Relaxed structures: C2/m Al2O3(100) on P63/mmc MoSe2(0001)

4 cells of Al2O3(100) on 7 of MoSe2(0001), with [010] along [1-100]; the film is strained by +3.3% and −1.2% in the plane and −1.3% along its normal. The learned potential PET-MAD placed the film on the substrate, for up to three pairs of terminations. DFT then relaxed up to 6 Å on each side of the interface, with the rest of the substrate held and the rest of the film rigid, and the same atoms of each slab alone.

The interface (64 Al, 28 Mo, 96 O and 56 Se atoms), relaxed in r2SCAN+rVV10:
244
Lattice="0 5.733 0 -11.5849 -2.8665 0 0 0 60.48" pbc="T T F"
Se -9.925 -1.911 6.896
Se -11.58 0.955 6.896
Se -8.27 0.955 6.896
Se -4.96 0.955 6.896
Se -1.65 0.955 6.896
Se -6.615 3.822 6.896
Se -3.305 3.822 6.896
Mo -11.582 -0.956 8.55
Mo -8.272 -0.956 8.55
Mo -4.962 -0.956 8.55
Mo -9.927 1.91 8.55
Mo -6.617 1.91 8.55
Mo -3.307 1.91 8.55
Mo -1.652 4.777 8.55
Se -9.928 -1.912 10.199
Se -11.583 0.954 10.199
Se -8.273 0.954 10.199
Se -4.963 0.954 10.199
Se -1.653 0.954 10.199
Se -6.617 3.821 10.199
Se -3.308 3.821 10.199
Se -8.275 -0.956 13.484
Se -4.965 -0.956 13.484
Se -9.93 1.911 13.484
Se -6.62 1.911 13.484
Se -3.31 1.911 13.484
Se 0 1.911 13.484
Se -1.655 4.777 13.484
Mo -9.93 -1.911 15.143
Mo -8.275 0.955 15.143
Mo -4.965 0.956 15.143
Mo -1.655 0.956 15.143
Mo -6.62 3.822 15.143
Mo -3.31 3.822 15.143
Mo 0 3.822 15.143
Se -8.275 -0.956 16.803
Se -4.965 -0.956 16.803
Se -9.93 1.911 16.803
Se -6.62 1.911 16.803
Se -3.31 1.911 16.803
Se 0 1.911 16.803
Se -1.655 4.777 16.803
Se -9.93 -1.911 20.047
Se -8.275 0.955 20.047
Se -4.965 0.956 20.047
Se -1.655 0.956 20.047
Se -6.62 3.822 20.047
Se -3.31 3.822 20.047
Se 0 3.822 20.047
Mo -8.275 -0.956 21.706
Mo -4.965 -0.956 21.706
Mo -9.93 1.911 21.706
Mo -6.62 1.911 21.706
Mo -3.31 1.911 21.706
Mo 0 1.911 21.706
Mo -1.655 4.777 21.706
Se -9.93 -1.911 23.366
Se -8.275 0.955 23.366
Se -4.965 0.956 23.366
Se -1.655 0.956 23.366
Se -6.62 3.822 23.366
Se -3.31 3.822 23.366
Se 0 3.822 23.366
Se -8.274 -0.935 26.588
Se -4.96 -0.932 26.588
Se -9.93 1.936 26.582
Se -6.619 1.933 26.589
Se -3.312 1.933 26.589
Se 0 1.932 26.589
Se -1.653 4.801 26.589
Mo -9.929 -1.894 28.245
Mo -11.578 0.98 28.24
Mo -8.281 0.981 28.24
Mo -4.966 0.976 28.246
Mo -1.659 0.98 28.244
Mo -6.613 3.847 28.242
Mo -3.308 3.843 28.246
Se -8.268 -0.929 29.887
Se -4.955 -0.932 29.901
Se -9.93 1.931 29.906
Se -6.631 1.935 29.894
Se -3.318 1.935 29.898
Se -0.002 1.938 29.888
Se -1.644 4.801 29.895
O -8.33 0.513 32.87
O -5.827 0.508 32.889
O -2.539 0.514 32.868
O -0.033 0.508 32.892
O -8.331 3.377 32.866
O -5.827 3.382 32.889
O -2.539 3.372 32.871
O -0.033 3.379 32.892
Al -7.085 -0.922 33.121
Al -7.08 1.945 33.103
Al -1.286 1.943 33.121
Al -1.293 4.81 33.103
Al -9.969 -2.357 33.647
Al -9.969 0.513 33.648
Al -4.178 0.511 33.647
Al -4.179 3.377 33.647
O -9.954 -0.922 34.666
O -4.161 -0.922 34.666
O -9.951 1.945 34.669
O -4.163 1.945 34.667
O -7.109 -0.923 34.932
O -7.107 1.944 34.925
O -1.315 1.943 34.932
O -1.317 4.81 34.925
Al -7.069 0.512 35.915
Al -1.277 0.509 35.914
Al -7.069 3.375 35.915
Al -1.276 3.379 35.914
Al -10.049 -0.922 36.537
Al -4.253 -0.923 36.537
Al -10.049 1.944 36.538
Al -4.257 1.944 36.537
O -11.255 -2.356 36.642
O -11.255 0.511 36.643
O -5.461 0.509 36.642
O -5.461 3.379 36.642
O -8.682 0.51 36.725
O -2.889 0.513 36.725
O -8.682 3.375 36.725
O -2.888 3.373 36.725
O -9.887 -0.916 38.473
O -4.095 -0.916 38.473
O -9.887 1.95 38.473
O -4.095 1.95 38.473
O -7.289 -0.925 38.576
Al -8.505 0.508 38.641
Al -2.713 0.508 38.641
O -7.289 1.941 38.576
O -1.497 1.941 38.576
Al -8.505 3.375 38.641
Al -2.713 3.375 38.641
O -1.497 4.808 38.576
Al -11.481 -0.922 39.341
Al -5.688 -0.922 39.341
Al -11.481 1.944 39.341
Al -5.688 1.944 39.341
O -11.423 -2.354 40.336
O -11.423 0.512 40.336
O -5.63 0.512 40.336
O -5.63 3.379 40.336
O -8.616 0.509 40.489
O -2.824 0.508 40.489
O -8.616 3.375 40.489
O -2.824 3.375 40.489
Al -8.562 -0.923 41.484
Al -8.562 1.943 41.484
Al -2.769 1.943 41.484
Al -2.769 4.809 41.484
Al -11.537 -2.356 42.183
O -6.959 -0.922 42.247
Al -11.537 0.51 42.183
Al -5.744 0.51 42.183
O -6.959 1.944 42.247
O -1.167 1.944 42.247
Al -5.744 3.377 42.183
O -1.167 4.81 42.247
O -10.155 -0.927 42.35
O -4.362 -0.927 42.35
O -10.155 1.939 42.35
O -4.362 1.939 42.35
O -11.359 -2.35 44.101
O -11.359 0.517 44.101
O -5.566 0.517 44.101
O -5.566 3.383 44.101
O -8.761 0.508 44.204
O -2.968 0.508 44.204
O -8.761 3.374 44.204
O -2.968 3.374 44.204
Al -9.977 -0.925 44.268
Al -4.185 -0.925 44.268
Al -9.977 1.942 44.268
Al -4.185 1.942 44.268
Al -7.16 0.511 44.968
Al -1.367 0.511 44.968
Al -7.16 3.378 44.968
Al -1.367 3.378 44.968
O -7.102 -0.921 45.963
O -7.102 1.946 45.963
O -1.31 1.946 45.963
O -1.31 4.812 45.963
O -10.088 -0.925 46.116
O -4.295 -0.925 46.116
O -10.088 1.942 46.116
O -4.295 1.942 46.116
Al -10.033 -2.357 47.111
Al -10.033 0.51 47.111
Al -4.241 0.51 47.111
Al -4.241 3.376 47.111
Al -7.216 -0.923 47.811
Al -7.216 1.944 47.811
Al -1.423 1.944 47.811
Al -1.423 4.81 47.811
O -8.431 0.511 47.874
O -2.639 0.511 47.874
O -8.431 3.377 47.874
O -2.639 3.377 47.874
O -5.834 0.506 47.977
O -0.042 0.506 47.977
O -5.834 3.372 47.977
O -0.042 3.372 47.977
O -7.043 -0.928 49.72
O -7.043 1.938 49.72
O -1.251 1.938 49.72
O -1.251 4.805 49.72
O -10.261 -0.929 49.804
O -4.469 -0.929 49.804
O -10.261 1.937 49.804
O -4.469 1.937 49.804
Al -11.467 -2.362 49.917
Al -11.467 0.504 49.917
Al -5.675 0.504 49.917
Al -5.675 3.371 49.917
Al -8.654 -0.928 50.533
Al -8.654 1.938 50.533
Al -2.862 1.938 50.533
Al -2.862 4.805 50.533
O -8.616 0.505 51.515
O -2.823 0.505 51.515
O -8.616 3.372 51.515
O -2.823 3.372 51.515
O -11.556 -2.361 51.789
O -11.556 0.505 51.789
O -5.764 0.505 51.789
O -5.764 3.372 51.789
Al -11.543 -0.928 52.814
Al -5.75 -0.928 52.814
Al -11.543 1.939 52.814
Al -5.75 1.939 52.814
Al -8.637 0.507 53.329
Al -2.845 0.507 53.329
Al -8.637 3.373 53.329
Al -2.845 3.373 53.329
O -9.89 -0.927 53.575
O -7.394 -0.927 53.591
O -4.098 -0.927 53.575
O -9.89 1.939 53.575
O -7.394 1.94 53.591
O -4.098 1.939 53.575
O -1.601 1.94 53.591
O -1.601 4.806 53.591

The strained slab of C2/m Al2O3(100) alone (64 Al and 96 O atoms), relaxed in r2SCAN+rVV10:
160
Lattice="0 5.733 0 -11.5849 -2.8665 0 0 0 34.56" pbc="T T F"
O -8.329 0.516 6.918
O -5.829 0.516 6.939
O -2.537 0.516 6.918
O -0.037 0.516 6.939
O -8.329 3.382 6.918
O -5.829 3.382 6.939
O -2.537 3.382 6.918
O -0.037 3.382 6.939
Al -7.083 -0.917 7.178
Al -7.083 1.949 7.178
Al -1.291 1.949 7.178
Al -1.291 4.816 7.178
Al -9.971 -2.351 7.694
Al -9.971 0.516 7.694
Al -4.178 0.516 7.694
Al -4.178 3.382 7.694
O -9.956 -0.917 8.719
O -4.164 -0.918 8.719
O -9.956 1.949 8.719
O -4.164 1.949 8.719
O -7.107 -0.917 8.991
O -7.107 1.949 8.991
O -1.315 1.949 8.991
O -1.315 4.816 8.991
Al -7.068 0.516 9.975
Al -1.276 0.516 9.975
Al -7.068 3.383 9.975
Al -1.276 3.383 9.975
Al -10.047 -0.917 10.59
Al -4.255 -0.917 10.59
Al -10.047 1.949 10.59
Al -4.255 1.949 10.59
O -11.252 -2.35 10.696
O -11.252 0.516 10.696
O -5.459 0.516 10.696
O -5.459 3.383 10.696
O -8.682 0.515 10.78
O -2.889 0.515 10.78
O -8.682 3.381 10.78
O -2.89 3.381 10.78
O -9.888 -0.914 12.529
O -4.096 -0.914 12.529
O -9.888 1.952 12.529
O -4.096 1.952 12.529
O -7.29 -0.923 12.632
O -7.29 1.943 12.632
O -1.497 1.943 12.632
O -1.497 4.81 12.632
Al -8.506 0.51 12.696
Al -2.714 0.51 12.696
Al -8.506 3.377 12.696
Al -2.714 3.377 12.696
Al -11.481 -0.92 13.397
Al -5.689 -0.92 13.397
Al -11.481 1.946 13.397
Al -5.689 1.946 13.397
O -11.424 -2.352 14.391
O -11.424 0.514 14.391
O -5.631 0.514 14.391
O -5.631 3.381 14.391
O -8.617 0.511 14.544
O -2.824 0.51 14.544
O -8.617 3.377 14.544
O -2.824 3.377 14.544
Al -8.563 -0.922 15.539
Al -8.563 1.945 15.539
Al -2.77 1.945 15.539
Al -2.77 4.811 15.539
Al -11.537 -2.354 16.239
Al -11.537 0.512 16.239
Al -5.745 0.512 16.239
Al -5.745 3.379 16.239
O -6.96 -0.92 16.303
O -6.96 1.946 16.303
O -1.168 1.946 16.303
O -1.168 4.812 16.303
O -10.156 -0.926 16.406
O -4.363 -0.925 16.406
O -10.156 1.941 16.406
O -4.363 1.941 16.406
O -11.36 -2.348 18.156
O -11.36 0.519 18.156
O -5.567 0.519 18.156
O -5.567 3.385 18.156
Al -9.978 -0.923 18.324
Al -4.186 -0.923 18.324
O -8.761 0.51 18.259
O -2.969 0.51 18.259
Al -9.978 1.944 18.324
Al -4.186 1.944 18.324
O -8.761 3.377 18.259
O -2.969 3.376 18.259
Al -7.161 0.513 19.024
Al -1.368 0.513 19.024
Al -7.161 3.38 19.024
Al -1.368 3.38 19.024
O -7.103 -0.919 20.019
O -7.103 1.947 20.019
O -1.31 1.948 20.019
O -1.31 4.814 20.019
O -10.088 -0.923 20.172
O -4.296 -0.923 20.172
O -10.088 1.944 20.172
O -4.296 1.944 20.172
Al -10.034 -2.355 21.167
Al -10.034 0.512 21.167
Al -4.242 0.512 21.167
Al -4.242 3.378 21.167
Al -7.216 -0.921 21.866
O -8.432 0.513 21.93
O -2.639 0.513 21.93
Al -7.216 1.946 21.866
Al -1.424 1.946 21.866
O -8.432 3.379 21.93
O -2.639 3.379 21.93
Al -1.424 4.812 21.866
O -5.835 0.508 22.033
O -0.042 0.508 22.033
O -5.835 3.374 22.033
O -0.042 3.374 22.033
O -7.044 -0.926 23.776
O -7.044 1.941 23.776
O -1.252 1.94 23.776
O -1.252 4.807 23.776
O -10.262 -0.927 23.859
O -4.47 -0.927 23.859
O -10.262 1.939 23.859
O -4.47 1.939 23.859
Al -11.468 -2.36 23.972
Al -11.468 0.506 23.972
Al -5.675 0.506 23.972
Al -5.675 3.373 23.972
Al -8.655 -0.926 24.588
Al -8.655 1.94 24.588
Al -2.862 1.94 24.588
Al -2.862 4.807 24.588
O -8.617 0.507 25.571
O -2.824 0.507 25.571
O -8.617 3.374 25.571
O -2.824 3.374 25.571
O -11.557 -2.359 25.845
O -11.557 0.507 25.845
O -5.764 0.507 25.845
O -5.764 3.374 25.845
Al -11.543 -0.926 26.869
Al -5.751 -0.926 26.869
Al -11.543 1.941 26.869
Al -5.751 1.941 26.869
Al -8.638 0.509 27.384
Al -2.846 0.509 27.384
Al -8.638 3.375 27.384
Al -2.846 3.375 27.384
O -9.891 -0.925 27.631
O -7.395 -0.925 27.647
O -4.098 -0.925 27.631
O -9.891 1.941 27.631
O -7.395 1.942 27.647
O -4.098 1.941 27.631
O -1.602 1.942 27.647
O -1.602 4.808 27.647
